Relaxed structures from a DFT study of these cases:
- a 2-atom Co cluster on bare NiAl(110)
- a single Co adatom on bare NiAl(110)
- a 3-atom Co cluster on bare NiAl(110)
- a 4-atom Co cluster on bare NiAl(110)
- a 5-atom Co cluster on bare NiAl(110)
- a 6-atom Co cluster on bare NiAl(110)

They can include metastable forms and reference structures, such as a clean host or a free molecule. Learned potentials proposed many of the starting structures, and made any amorphous part.

A slab (Al32Co4Ni32, net moment 8.3 μB), relaxed in r2SCAN+rVV10 with the first 32 atoms held:
68
Lattice="11.4299 0 0 -5.7149 8.0822 0 0 0 24.6" pbc="T T F"
Al 1.429 0 2
Al 4.286 0 2
Al 7.144 0 2
Al 10.001 0 2
Ni 0 2.021 2
Ni 2.858 2.021 2
Ni 5.715 2.021 2
Ni 8.572 2.021 2
Al -1.429 4.041 2
Al 1.429 4.041 2
Al 4.286 4.041 2
Al 7.144 4.041 2
Ni -2.858 6.062 2
Ni 0 6.062 2
Ni 2.858 6.062 2
Ni 5.715 6.062 2
Ni 0 0 4.021
Ni 2.858 0 4.021
Ni 5.715 0 4.021
Ni 8.572 0 4.021
Al -1.429 2.021 4.021
Al 1.429 2.021 4.021
Al 4.286 2.021 4.021
Al 7.144 2.021 4.021
Ni -2.858 4.041 4.021
Ni 0 4.041 4.021
Ni 2.858 4.041 4.021
Ni 5.715 4.041 4.021
Al -4.286 6.062 4.021
Al -1.429 6.062 4.021
Al 1.429 6.062 4.021
Al 4.286 6.062 4.021
Al 1.416 0.012 6.041
Ni -0.046 2.032 6.016
Ni 5.752 2 6.035
Ni 8.576 2.025 6.019
Al 1.394 4.048 6.036
Al 4.326 4.032 6.022
Al 7.152 4.045 6.036
Al -1.451 4.063 6.024
Ni 2.87 6.033 6.047
Ni -0.01 6.075 6.048
Ni 5.72 6.061 6.026
Al 1.473 8.064 5.989
Al 4.282 8.07 6.029
Al 4.274 0.002 6.086
Ni 2.856 2.035 6.067
Ni -2.865 6.087 6.055
Ni 2.893 4.055 7.904
Ni 0.191 8.07 7.921
Ni 2.881 8.066 7.949
Al 1.315 2.04 8.048
Ni 5.776 4.041 8.005
Ni -2.865 4.058 7.957
Ni -0.118 4.057 7.987
Ni 5.656 8.07 7.958
Ni 2.713 0.009 8.069
Al 4.351 1.988 8.068
Al 7.178 2.028 8.176
Al 9.966 2.018 8.163
Al 1.424 6.039 8.165
Al -1.435 6.098 8.173
Al 4.3 6.05 8.179
Al 7.122 6.058 8.163
Co 4.459 0.101 9.71
Co 4.147 3.737 9.846
Co 1.528 3.94 9.775
Co 2.762 1.712 9.959

A slab (Al32Co4Ni32, net moment 7.9 μB), relaxed in r2SCAN+rVV10 with the first 32 atoms held:
68
Lattice="11.4299 0 0 -5.7149 8.0822 0 0 0 24.6" pbc="T T F"
Al 1.429 0 2
Al 4.286 0 2
Al 7.144 0 2
Al 10.001 0 2
Ni 0 2.021 2
Ni 2.858 2.021 2
Ni 5.715 2.021 2
Ni 8.572 2.021 2
Al -1.429 4.041 2
Al 1.429 4.041 2
Al 4.286 4.041 2
Al 7.144 4.041 2
Ni -2.858 6.062 2
Ni 0 6.062 2
Ni 2.858 6.062 2
Ni 5.715 6.062 2
Ni 0 0 4.021
Ni 2.858 0 4.021
Ni 5.715 0 4.021
Ni 8.572 0 4.021
Al -1.429 2.021 4.021
Al 1.429 2.021 4.021
Al 4.286 2.021 4.021
Al 7.144 2.021 4.021
Ni -2.858 4.041 4.021
Ni 0 4.041 4.021
Ni 2.858 4.041 4.021
Ni 5.715 4.041 4.021
Al -4.286 6.062 4.021
Al -1.429 6.062 4.021
Al 1.429 6.062 4.021
Al 4.286 6.062 4.021
Al 1.417 0.024 6.046
Ni 2.899 2.016 6.021
Ni 5.715 1.995 6.026
Ni 8.531 2.014 6.02
Ni 0.001 2.051 6.046
Al 4.319 4.041 6
Al 7.11 4.042 6
Ni -0.001 6.031 6.046
Ni -2.899 6.067 6.021
Ni 2.899 6.068 6.019
Ni 5.715 6.088 6.027
Al -1.417 8.059 6.047
Al 10.016 0.024 6.051
Al -1.468 4.041 6.054
Al 1.469 4.041 6.053
Al 1.414 8.059 6.051
Ni 2.857 0 7.934
Ni 8.573 0 7.944
Ni 5.715 4.041 7.941
Ni 0.002 0.069 8.023
Ni 0.001 4.042 7.955
Ni 3.044 4.043 7.971
Ni 8.385 4.039 7.971
Ni -0.002 8.014 8.023
Al 1.541 2.03 8.088
Al 9.898 2.031 8.079
Al -1.542 6.053 8.087
Al 1.532 6.051 8.078
Al 4.323 1.985 8.161
Al 7.1 1.985 8.156
Al 4.33 6.097 8.156
Al 7.106 6.098 8.161
Co -1.496 4.048 9.764
Co 1.496 4.042 9.764
Co 0.005 2.185 9.907
Co -0.005 5.905 9.905

A slab (Al32Co4Ni32, net moment 8.1 μB), relaxed in r2SCAN+rVV10 with the first 32 atoms held:
68
Lattice="11.4299 0 0 -5.7149 8.0822 0 0 0 24.6" pbc="T T F"
Al 1.429 0 2
Al 4.286 0 2
Al 7.144 0 2
Al 10.001 0 2
Ni 0 2.021 2
Ni 2.858 2.021 2
Ni 5.715 2.021 2
Ni 8.572 2.021 2
Al -1.429 4.041 2
Al 1.429 4.041 2
Al 4.286 4.041 2
Al 7.144 4.041 2
Ni -2.858 6.062 2
Ni 0 6.062 2
Ni 2.858 6.062 2
Ni 5.715 6.062 2
Ni 0 0 4.021
Ni 2.858 0 4.021
Ni 5.715 0 4.021
Ni 8.572 0 4.021
Al -1.429 2.021 4.021
Al 1.429 2.021 4.021
Al 4.286 2.021 4.021
Al 7.144 2.021 4.021
Ni -2.858 4.041 4.021
Ni 0 4.041 4.021
Ni 2.858 4.041 4.021
Ni 5.715 4.041 4.021
Al -4.286 6.062 4.021
Al -1.429 6.062 4.021
Al 1.429 6.062 4.021
Al 4.286 6.062 4.021
Al 4.292 0.013 6.046
Al 7.139 0.011 6.045
Ni -0.002 2.023 6.017
Ni 2.837 2.02 6.023
Ni 5.714 2.05 6.027
Ni 8.594 2.018 6.019
Al -1.419 4.05 6.038
Al 4.247 4.05 6.018
Al 7.184 4.05 6.016
Al 1.417 4.051 6.035
Ni 5.715 6.049 6.038
Ni -2.847 6.073 6.032
Ni 0.001 6.087 6.035
Ni 2.847 6.07 6.037
Al -4.295 8.076 6.04
Al 4.295 8.074 6.038
Ni 5.722 4.105 7.857
Ni -2.887 8.075 7.949
Ni 2.893 8.076 7.945
Ni -2.812 4.065 7.998
Ni -0.002 4.054 7.952
Ni 2.802 4.065 7.993
Ni -5.714 8.08 7.958
Ni -0.004 8.077 8.008
Al 1.409 2.028 8.149
Al 4.229 2.014 8.077
Al 7.2 2.007 8.059
Al -1.414 2.026 8.153
Al -4.274 6.069 8.193
Al -1.421 6.076 8.153
Al 1.424 6.08 8.16
Al 4.274 6.067 8.193
Co 4.456 3.812 9.809
Co 6.942 3.765 9.826
Co 5.725 1.532 9.935
Co 5.687 3.085 11.639

A slab (Al32Co4Ni32, net moment 8.8 μB), relaxed in r2SCAN+rVV10 with the first 32 atoms held:
68
Lattice="11.4299 0 0 -5.7149 8.0822 0 0 0 24.6" pbc="T T F"
Al 1.429 0 2
Al 4.286 0 2
Al 7.144 0 2
Al 10.001 0 2
Ni 0 2.021 2
Ni 2.858 2.021 2
Ni 5.715 2.021 2
Ni 8.572 2.021 2
Al -1.429 4.041 2
Al 1.429 4.041 2
Al 4.286 4.041 2
Al 7.144 4.041 2
Ni -2.858 6.062 2
Ni 0 6.062 2
Ni 2.858 6.062 2
Ni 5.715 6.062 2
Ni 0 0 4.021
Ni 2.858 0 4.021
Ni 5.715 0 4.021
Ni 8.572 0 4.021
Al -1.429 2.021 4.021
Al 1.429 2.021 4.021
Al 4.286 2.021 4.021
Al 7.144 2.021 4.021
Ni -2.858 4.041 4.021
Ni 0 4.041 4.021
Ni 2.858 4.041 4.021
Ni 5.715 4.041 4.021
Al -4.286 6.062 4.021
Al -1.429 6.062 4.021
Al 1.429 6.062 4.021
Al 4.286 6.062 4.021
Al 1.429 0.025 6.015
Al 4.26 0.008 6.021
Al 10.026 0.007 6.023
Ni 0.009 2.048 6.04
Ni 2.849 2.049 6.041
Ni 5.724 1.993 6.041
Ni 8.564 1.994 6.041
Al -1.454 4.034 6.023
Al 4.312 4.034 6.021
Al 7.144 4.017 6.016
Ni -2.891 6.062 5.988
Ni -0.034 6.062 6.019
Ni 2.892 6.061 6.02
Ni 5.748 6.062 5.988
Al 1.428 4.049 6.095
Al 1.429 8.075 6.095
Ni 0.06 0.034 7.937
Ni 2.797 0.034 7.937
Ni 5.776 4.008 7.937
Ni 8.513 4.008 7.938
Ni -0.176 4.079 8.025
Ni 3.035 4.077 8.021
Al 1.429 6.062 7.969
Ni -0.178 8.047 8.021
Ni 3.034 8.045 8.025
Al -1.429 2.021 8.142
Al 4.286 2.021 8.142
Al -4.286 6.062 8.135
Al -1.566 6.062 8.064
Al 4.424 6.061 8.064
Al 7.144 1.972 8.174
Al 1.428 2.069 8.174
Co 1.436 4.16 9.725
Co 1.422 7.964 9.725
Co 0.024 6.054 9.93
Co 2.834 6.07 9.93

A slab (Al32Co4Ni32, net moment 8 μB), relaxed in r2SCAN+rVV10 with the first 32 atoms held:
68
Lattice="11.4299 0 0 -5.7149 8.0822 0 0 0 24.6" pbc="T T F"
Al 1.429 0 2
Al 4.286 0 2
Al 7.144 0 2
Al 10.001 0 2
Ni 0 2.021 2
Ni 2.858 2.021 2
Ni 5.715 2.021 2
Ni 8.572 2.021 2
Al -1.429 4.041 2
Al 1.429 4.041 2
Al 4.286 4.041 2
Al 7.144 4.041 2
Ni -2.858 6.062 2
Ni 0 6.062 2
Ni 2.858 6.062 2
Ni 5.715 6.062 2
Ni 0 0 4.021
Ni 2.858 0 4.021
Ni 5.715 0 4.021
Ni 8.572 0 4.021
Al -1.429 2.021 4.021
Al 1.429 2.021 4.021
Al 4.286 2.021 4.021
Al 7.144 2.021 4.021
Ni -2.858 4.041 4.021
Ni 0 4.041 4.021
Ni 2.858 4.041 4.021
Ni 5.715 4.041 4.021
Al -4.286 6.062 4.021
Al -1.429 6.062 4.021
Al 1.429 6.062 4.021
Al 4.286 6.062 4.021
Al 4.29 0.021 6.044
Al 7.138 0.019 6.046
Ni -0.001 2.023 6.011
Ni 2.828 2.023 6.013
Ni 8.602 2.02 6.013
Ni 5.715 2.059 6.019
Al -1.414 4.053 6.03
Al 1.411 4.053 6.028
Al 4.237 4.052 6.02
Al 7.195 4.051 6.011
Ni 5.716 6.044 6.034
Ni -2.843 6.076 6.03
Ni -0.001 6.094 6.027
Ni 2.843 6.075 6.03
Al -4.295 8.073 6.038
Al 4.296 8.072 6.037
Ni 5.731 4.082 7.835
Ni -0.002 4.059 7.947
Ni -2.889 8.08 7.945
Ni 2.894 8.077 7.944
Ni 5.709 0.006 8.008
Ni -2.784 4.068 7.984
Ni 2.769 4.07 7.987
Ni 5.716 8.076 7.953
Al -1.408 2.03 8.143
Al 1.406 2.028 8.143
Al 4.215 2.026 8.057
Al 7.212 2.017 8.055
Al -1.42 6.083 8.148
Al 1.416 6.087 8.147
Al -4.271 6.061 8.187
Al 4.275 6.056 8.182
Co 4.457 3.843 9.787
Co 6.969 3.813 9.806
Co 5.703 1.546 9.92
Co 5.695 3.137 11.606

A slab (Al32Co4Ni32, net moment 8.2 μB), relaxed in r2SCAN+rVV10 with the first 32 atoms held:
68
Lattice="11.4299 0 0 -5.7149 8.0822 0 0 0 24.6" pbc="T T F"
Al 1.429 0 2
Al 4.286 0 2
Al 7.144 0 2
Al 10.001 0 2
Ni 0 2.021 2
Ni 2.858 2.021 2
Ni 5.715 2.021 2
Ni 8.572 2.021 2
Al -1.429 4.041 2
Al 1.429 4.041 2
Al 4.286 4.041 2
Al 7.144 4.041 2
Ni -2.858 6.062 2
Ni 0 6.062 2
Ni 2.858 6.062 2
Ni 5.715 6.062 2
Ni 0 0 4.021
Ni 2.858 0 4.021
Ni 5.715 0 4.021
Ni 8.572 0 4.021
Al -1.429 2.021 4.021
Al 1.429 2.021 4.021
Al 4.286 2.021 4.021
Al 7.144 2.021 4.021
Ni -2.858 4.041 4.021
Ni 0 4.041 4.021
Ni 2.858 4.041 4.021
Ni 5.715 4.041 4.021
Al -4.286 6.062 4.021
Al -1.429 6.062 4.021
Al 1.429 6.062 4.021
Al 4.286 6.062 4.021
Al 1.441 0.015 6.038
Al 4.274 0.015 6.039
Al 7.107 0.009 6.025
Al 10.037 0.01 6.025
Ni 0.012 2.03 6.028
Ni 5.704 2.03 6.028
Ni 8.572 2.01 6.027
Ni 2.858 2.054 6.03
Al -1.438 4.036 6.031
Al 7.153 4.036 6.031
Al 1.43 4.057 6.046
Al 4.285 4.057 6.046
Ni -2.857 6.069 6.015
Ni -0.033 6.067 6.008
Ni 2.857 6.093 6.025
Ni 5.748 6.068 6.008
Ni 8.572 0.057 7.888
Ni -2.857 4.046 7.949
Ni -0.051 4.035 7.94
Ni 5.765 4.035 7.941
Ni 0.055 0.037 8.001
Ni 2.857 0.027 7.954
Ni 5.662 0.037 8.002
Ni 2.858 4.075 8.013
Al 1.344 6.042 8.04
Al 4.371 6.043 8.039
Al 1.437 2.054 8.148
Al 4.278 2.053 8.148
Al -1.449 6.079 8.15
Al -1.42 2.031 8.165
Al 7.135 2.032 8.164
Al -4.266 6.078 8.15
Co 1.567 7.759 9.824
Co 4.151 7.762 9.823
Co 2.859 5.634 9.945
Co 2.86 7.184 11.642

A slab (Al32Co4Ni32, net moment 7.8 μB), relaxed in RPBE with the first 32 atoms held:
68
Lattice="11.4299 0 0 -5.7149 8.0822 0 0 0 24.6" pbc="T T F"
Al 1.429 0 2
Al 4.286 0 2
Al 7.144 0 2
Al 10.001 0 2
Ni 0 2.021 2
Ni 2.858 2.021 2
Ni 5.715 2.021 2
Ni 8.572 2.021 2
Al -1.429 4.041 2
Al 1.429 4.041 2
Al 4.286 4.041 2
Al 7.144 4.041 2
Ni -2.858 6.062 2
Ni 0 6.062 2
Ni 2.858 6.062 2
Ni 5.715 6.062 2
Ni 0 0 4.021
Ni 2.858 0 4.021
Ni 5.715 0 4.021
Ni 8.572 0 4.021
Al -1.429 2.021 4.021
Al 1.429 2.021 4.021
Al 4.286 2.021 4.021
Al 7.144 2.021 4.021
Ni -2.858 4.041 4.021
Ni 0 4.041 4.021
Ni 2.858 4.041 4.021
Ni 5.715 4.041 4.021
Al -4.286 6.062 4.021
Al -1.429 6.062 4.021
Al 1.429 6.062 4.021
Al 4.286 6.062 4.021
Al 1.429 0.019 6.096
Al 4.267 0.009 6.115
Al 10.02 0.009 6.115
Ni 0.008 2.044 6.11
Ni 2.849 2.044 6.11
Ni 5.724 1.997 6.11
Ni 8.564 1.998 6.11
Al -1.448 4.033 6.115
Al 4.305 4.033 6.115
Al 7.144 4.022 6.097
Ni -2.879 6.062 6.062
Ni -0.039 6.062 6.073
Ni 2.896 6.062 6.073
Ni 5.736 6.062 6.062
Al 1.429 4.044 6.154
Al 1.429 8.079 6.154
Al 1.429 6.062 8.034
Ni 0.057 0.038 8.091
Ni 2.801 0.038 8.091
Ni 5.771 4.004 8.091
Ni 8.516 4.004 8.091
Ni -0.142 4.08 8.195
Ni 2.999 4.08 8.194
Ni -0.141 8.044 8.194
Ni 2.999 8.044 8.195
Al -1.429 2.021 8.292
Al 4.286 2.021 8.292
Al 7.144 1.966 8.322
Al 1.429 2.076 8.323
Al -4.286 6.062 8.283
Al -1.565 6.062 8.255
Al 4.423 6.062 8.255
Co 1.429 4.099 10.028
Co 0.17 6.062 10.049
Co 2.688 6.063 10.049
Co 1.428 8.025 10.029

A slab (Al32Co4Ni32, net moment 7.6 μB), relaxed in RPBE with the first 32 atoms held:
68
Lattice="11.4299 0 0 -5.7149 8.0822 0 0 0 24.6" pbc="T T F"
Al 1.429 0 2
Al 4.286 0 2
Al 7.144 0 2
Al 10.001 0 2
Ni 0 2.021 2
Ni 2.858 2.021 2
Ni 5.715 2.021 2
Ni 8.572 2.021 2
Al -1.429 4.041 2
Al 1.429 4.041 2
Al 4.286 4.041 2
Al 7.144 4.041 2
Ni -2.858 6.062 2
Ni 0 6.062 2
Ni 2.858 6.062 2
Ni 5.715 6.062 2
Ni 0 0 4.021
Ni 2.858 0 4.021
Ni 5.715 0 4.021
Ni 8.572 0 4.021
Al -1.429 2.021 4.021
Al 1.429 2.021 4.021
Al 4.286 2.021 4.021
Al 7.144 2.021 4.021
Ni -2.858 4.041 4.021
Ni 0 4.041 4.021
Ni 2.858 4.041 4.021
Ni 5.715 4.041 4.021
Al -4.286 6.062 4.021
Al -1.429 6.062 4.021
Al 1.429 6.062 4.021
Al 4.286 6.062 4.021
Al 1.433 0.011 6.126
Al 4.282 0.011 6.126
Al 7.111 0.011 6.089
Al 10.034 0.011 6.089
Ni 0.009 2.031 6.095
Ni 2.858 2.043 6.096
Ni 5.706 2.031 6.095
Ni 8.572 2.017 6.098
Al -1.435 4.042 6.113
Al 7.15 4.042 6.113
Al 1.433 4.053 6.123
Al 4.282 4.053 6.123
Ni -2.857 6.071 6.08
Ni -0.012 6.064 6.087
Ni 2.857 6.087 6.096
Ni 5.727 6.064 6.087
Ni 8.572 0.085 7.994
Ni 2.858 0.019 8.105
Ni -0.036 4.04 8.091
Ni 5.752 4.04 8.091
Ni -2.857 4.057 8.104
Ni 0.008 0.038 8.157
Ni 5.707 0.038 8.157
Ni 2.857 4.033 8.157
Al 1.383 6.05 8.22
Al 4.332 6.05 8.22
Al -1.424 2.044 8.341
Al 1.43 2.038 8.298
Al 4.286 2.038 8.298
Al 7.139 2.044 8.341
Al -4.278 6.085 8.296
Al -1.437 6.085 8.296
Co 1.652 7.726 10.068
Co 4.063 7.726 10.068
Co 2.858 5.579 10.155
Co 2.858 7.027 11.888

A slab (Al32Co5Ni32, net moment 9.9 μB), relaxed in r2SCAN+rVV10 with the first 32 atoms held:
69
Lattice="11.4299 0 0 -5.7149 8.0822 0 0 0 24.6" pbc="T T F"
Al 1.429 0 2
Al 4.286 0 2
Al 7.144 0 2
Al 10.001 0 2
Ni 0 2.021 2
Ni 2.858 2.021 2
Ni 5.715 2.021 2
Ni 8.572 2.021 2
Al -1.429 4.041 2
Al 1.429 4.041 2
Al 4.286 4.041 2
Al 7.144 4.041 2
Ni -2.858 6.062 2
Ni 0 6.062 2
Ni 2.858 6.062 2
Ni 5.715 6.062 2
Ni 0 0 4.021
Ni 2.858 0 4.021
Ni 5.715 0 4.021
Ni 8.572 0 4.021
Al -1.429 2.021 4.021
Al 1.429 2.021 4.021
Al 4.286 2.021 4.021
Al 7.144 2.021 4.021
Ni -2.858 4.041 4.021
Ni 0 4.041 4.021
Ni 2.858 4.041 4.021
Ni 5.715 4.041 4.021
Al -4.286 6.062 4.021
Al -1.429 6.062 4.021
Al 1.429 6.062 4.021
Al 4.286 6.062 4.021
Ni 0.04 2.005 6.024
Ni 2.878 2.025 6.022
Ni 5.697 2.018 6.02
Ni 8.533 2.03 6.02
Al 1.436 4.045 6.038
Al 7.121 4.049 6.031
Al 4.289 4.059 6.025
Ni -0.006 6.043 6.05
Ni 2.849 6.071 6.037
Ni 5.715 6.079 6.043
Al -4.236 8.071 5.991
Al -1.429 8.068 6.033
Al 1.416 8.079 6.046
Al 4.254 8.076 6.039
Al -1.427 4.039 6.067
Ni -2.848 6.038 6.052
Al -1.411 1.998 7.934
Ni 2.904 4.076 7.946
Ni -5.618 8.017 7.866
Ni 0.09 4.032 8.039
Ni 8.457 4.004 8.005
Ni 5.668 4.061 7.952
Ni -2.843 8.073 7.989
Ni -0.031 8.075 7.951
Ni 8.473 0.019 8.06
Al 4.279 2.023 8.148
Al 7.058 2.019 8.14
Al 1.513 2.058 8.111
Al -4.265 6.031 8.183
Al -1.436 6.072 8.155
Al 1.424 6.067 8.153
Al 4.275 6.089 8.172
Co 10.206 0.193 9.798
Co -1.539 4.136 9.835
Co 1.169 0.296 9.879
Co 8.804 2.041 9.951
Co -0.185 2.311 9.958

A slab (Al32Co5Ni32, net moment 10.4 μB), relaxed in r2SCAN+rVV10 with the first 32 atoms held:
69
Lattice="11.4299 0 0 -5.7149 8.0822 0 0 0 24.6" pbc="T T F"
Al 1.429 0 2
Al 4.286 0 2
Al 7.144 0 2
Al 10.001 0 2
Ni 0 2.021 2
Ni 2.858 2.021 2
Ni 5.715 2.021 2
Ni 8.572 2.021 2
Al -1.429 4.041 2
Al 1.429 4.041 2
Al 4.286 4.041 2
Al 7.144 4.041 2
Ni -2.858 6.062 2
Ni 0 6.062 2
Ni 2.858 6.062 2
Ni 5.715 6.062 2
Ni 0 0 4.021
Ni 2.858 0 4.021
Ni 5.715 0 4.021
Ni 8.572 0 4.021
Al -1.429 2.021 4.021
Al 1.429 2.021 4.021
Al 4.286 2.021 4.021
Al 7.144 2.021 4.021
Ni -2.858 4.041 4.021
Ni 0 4.041 4.021
Ni 2.858 4.041 4.021
Ni 5.715 4.041 4.021
Al -4.286 6.062 4.021
Al -1.429 6.062 4.021
Al 1.429 6.062 4.021
Al 4.286 6.062 4.021
Ni -0.033 2.03 6.021
Ni 2.891 2.029 6.021
Ni 5.726 2.022 6.037
Ni 8.559 2.022 6.039
Al -1.455 4.05 6.031
Al 4.313 4.05 6.031
Al 1.428 4.053 5.985
Ni -2.863 6.074 6.049
Ni -0.011 6.062 6.04
Ni 2.867 6.063 6.036
Ni 5.72 6.075 6.047
Al -4.285 8.081 6.037
Al -1.425 8.075 6.038
Al 1.427 8.075 6.031
Al 4.281 8.077 6.041
Al 7.144 4.048 6.066
Ni 0.022 4.126 7.913
Ni 2.837 4.128 7.913
Al 1.429 2.014 7.951
Ni -2.852 4.044 8.019
Ni 5.704 4.045 8.021
Ni -2.844 8.048 7.988
Ni 5.701 8.049 7.993
Ni 0.03 8.069 7.95
Ni 2.827 8.068 7.955
Al 4.318 1.974 8.099
Al 9.966 1.979 8.098
Al 7.141 2.023 8.163
Al 7.148 6.05 8.172
Al -1.438 6.074 8.186
Al 1.424 6.091 8.179
Al 4.294 6.075 8.176
Co 0.168 1.461 9.93
Co 2.684 1.455 9.927
Co 1.427 3.53 9.867
Co -1.055 3.663 9.875
Co 3.906 3.652 9.877

A slab (Al32Co5Ni32, net moment 10.6 μB), relaxed in r2SCAN+rVV10 with the first 32 atoms held:
69
Lattice="11.4299 0 0 -5.7149 8.0822 0 0 0 24.6" pbc="T T F"
Al 1.429 0 2
Al 4.286 0 2
Al 7.144 0 2
Al 10.001 0 2
Ni 0 2.021 2
Ni 2.858 2.021 2
Ni 5.715 2.021 2
Ni 8.572 2.021 2
Al -1.429 4.041 2
Al 1.429 4.041 2
Al 4.286 4.041 2
Al 7.144 4.041 2
Ni -2.858 6.062 2
Ni 0 6.062 2
Ni 2.858 6.062 2
Ni 5.715 6.062 2
Ni 0 0 4.021
Ni 2.858 0 4.021
Ni 5.715 0 4.021
Ni 8.572 0 4.021
Al -1.429 2.021 4.021
Al 1.429 2.021 4.021
Al 4.286 2.021 4.021
Al 7.144 2.021 4.021
Ni -2.858 4.041 4.021
Ni 0 4.041 4.021
Ni 2.858 4.041 4.021
Ni 5.715 4.041 4.021
Al -4.286 6.062 4.021
Al -1.429 6.062 4.021
Al 1.429 6.062 4.021
Al 4.286 6.062 4.021
Al 1.422 0.009 6.047
Al 4.287 0.024 6.028
Al 7.159 0.02 6.029
Ni 0.004 2.003 6.041
Ni 2.85 2.013 6.043
Ni 5.714 2.026 6.049
Ni 8.583 2.028 6.048
Al -1.393 4.028 6
Al 1.421 4.038 6.043
Ni -2.85 6.053 5.976
Ni 0.036 6.08 6.009
Ni 2.839 6.066 6.043
Ni 5.68 6.061 6.005
Al 9.998 0.002 6.067
Al 4.277 4.04 6.065
Al 7.124 4.024 6.051
Ni -2.752 3.949 7.935
Al -4.27 6.045 7.904
Al -1.428 6.087 7.923
Ni -0.002 0.005 8.033
Ni 2.875 0.048 8.015
Ni 8.531 0.016 7.979
Ni 5.759 0.067 7.958
Ni -0.005 4.018 8.002
Ni 2.804 4.043 7.966
Ni 5.655 4.077 8.074
Al 4.212 6.069 8.132
Al 1.416 2.026 8.167
Al 4.283 2.047 8.169
Al 10.025 1.981 8.193
Al 7.136 2.062 8.195
Al 1.375 6.069 8.212
Co 7.397 4.474 9.812
Co -1.564 4.765 9.884
Co 5.96 6.467 9.899
Co -3.038 6.671 9.901
Co -0.75 7.2 9.942

A slab (Al32Co5Ni32, net moment 10.2 μB), relaxed in r2SCAN+rVV10 with the first 32 atoms held:
69
Lattice="11.4299 0 0 -5.7149 8.0822 0 0 0 24.6" pbc="T T F"
Al 1.429 0 2
Al 4.286 0 2
Al 7.144 0 2
Al 10.001 0 2
Ni 0 2.021 2
Ni 2.858 2.021 2
Ni 5.715 2.021 2
Ni 8.572 2.021 2
Al -1.429 4.041 2
Al 1.429 4.041 2
Al 4.286 4.041 2
Al 7.144 4.041 2
Ni -2.858 6.062 2
Ni 0 6.062 2
Ni 2.858 6.062 2
Ni 5.715 6.062 2
Ni 0 0 4.021
Ni 2.858 0 4.021
Ni 5.715 0 4.021
Ni 8.572 0 4.021
Al -1.429 2.021 4.021
Al 1.429 2.021 4.021
Al 4.286 2.021 4.021
Al 7.144 2.021 4.021
Ni -2.858 4.041 4.021
Ni 0 4.041 4.021
Ni 2.858 4.041 4.021
Ni 5.715 4.041 4.021
Al -4.286 6.062 4.021
Al -1.429 6.062 4.021
Al 1.429 6.062 4.021
Al 4.286 6.062 4.021
Ni 0.041 2.019 5.998
Ni 2.888 2.021 5.987
Ni 5.685 2.02 5.987
Ni 8.531 2.022 5.999
Al 1.447 4.052 6.047
Al 4.287 4.069 6.022
Al 7.126 4.053 6.045
Al -4.268 8.071 6.045
Al -1.429 8.055 6.022
Al 1.411 8.072 6.047
Al 10.002 0.004 6.074
Al -1.43 4.037 6.074
Ni -2.851 6.029 6.061
Ni -0.006 6.027 6.057
Ni 2.863 6.096 6.057
Ni 5.708 6.096 6.061
Al -1.429 2.021 7.911
Ni 5.654 4.079 7.949
Ni -2.796 8.045 7.949
Al 1.588 2.021 8.047
Al 6.984 2.021 8.048
Ni 2.919 4.084 7.952
Ni -0.061 8.04 7.952
Ni 0.1 0.044 8.059
Ni 8.472 0.039 8.066
Al 4.286 2.021 8.132
Ni 0.1 4.003 8.066
Ni 8.473 3.998 8.06
Al -1.435 6.009 8.192
Al -4.286 6.062 8.161
Al 1.429 6.062 8.159
Al 4.293 6.115 8.192
Co -0.002 2.018 9.817
Co 8.575 2.023 9.817
Co 10.002 0.145 9.944
Co -1.43 3.897 9.944
Co -1.429 2.021 11.609

A slab (Al32Co5Ni32, net moment 10.8 μB), relaxed in r2SCAN+rVV10 with the first 32 atoms held:
69
Lattice="11.4299 0 0 -5.7149 8.0822 0 0 0 24.6" pbc="T T F"
Al 1.429 0 2
Al 4.286 0 2
Al 7.144 0 2
Al 10.001 0 2
Ni 0 2.021 2
Ni 2.858 2.021 2
Ni 5.715 2.021 2
Ni 8.572 2.021 2
Al -1.429 4.041 2
Al 1.429 4.041 2
Al 4.286 4.041 2
Al 7.144 4.041 2
Ni -2.858 6.062 2
Ni 0 6.062 2
Ni 2.858 6.062 2
Ni 5.715 6.062 2
Ni 0 0 4.021
Ni 2.858 0 4.021
Ni 5.715 0 4.021
Ni 8.572 0 4.021
Al -1.429 2.021 4.021
Al 1.429 2.021 4.021
Al 4.286 2.021 4.021
Al 7.144 2.021 4.021
Ni -2.858 4.041 4.021
Ni 0 4.041 4.021
Ni 2.858 4.041 4.021
Ni 5.715 4.041 4.021
Al -4.286 6.062 4.021
Al -1.429 6.062 4.021
Al 1.429 6.062 4.021
Al 4.286 6.062 4.021
Ni 0.044 2.002 6.025
Ni 2.88 2.025 6.016
Ni 5.694 2.02 6.015
Ni 8.53 2.028 6.017
Al 1.437 4.044 6.037
Al 7.118 4.047 6.028
Al 4.287 4.061 6.022
Ni -2.846 6.036 6.047
Ni -0.006 6.042 6.047
Ni 2.847 6.074 6.037
Ni 5.716 6.081 6.038
Al -4.234 8.072 5.989
Al -1.428 8.068 6.032
Al 1.415 8.08 6.044
Al 4.252 8.077 6.041
Al -1.424 4.034 6.067
Al 10.016 1.994 7.932
Ni 2.907 4.077 7.939
Ni 5.667 4.063 7.946
Ni -5.607 8.008 7.867
Ni -0.033 8.075 7.945
Ni 0.089 4.028 8.03
Ni 8.452 4.002 7.998
Ni -2.846 8.07 7.983
Ni 8.465 0.02 8.058
Al 4.278 2.023 8.145
Al 7.051 2.017 8.134
Al 1.517 2.062 8.107
Al 7.166 6.028 8.173
Al -1.429 6.075 8.151
Al 1.422 6.066 8.15
Al 4.27 6.09 8.164
Co 10.209 0.214 9.793
Co -1.549 4.143 9.826
Co 1.168 0.316 9.883
Co 8.792 2.047 9.951
Co -0.186 2.326 9.954
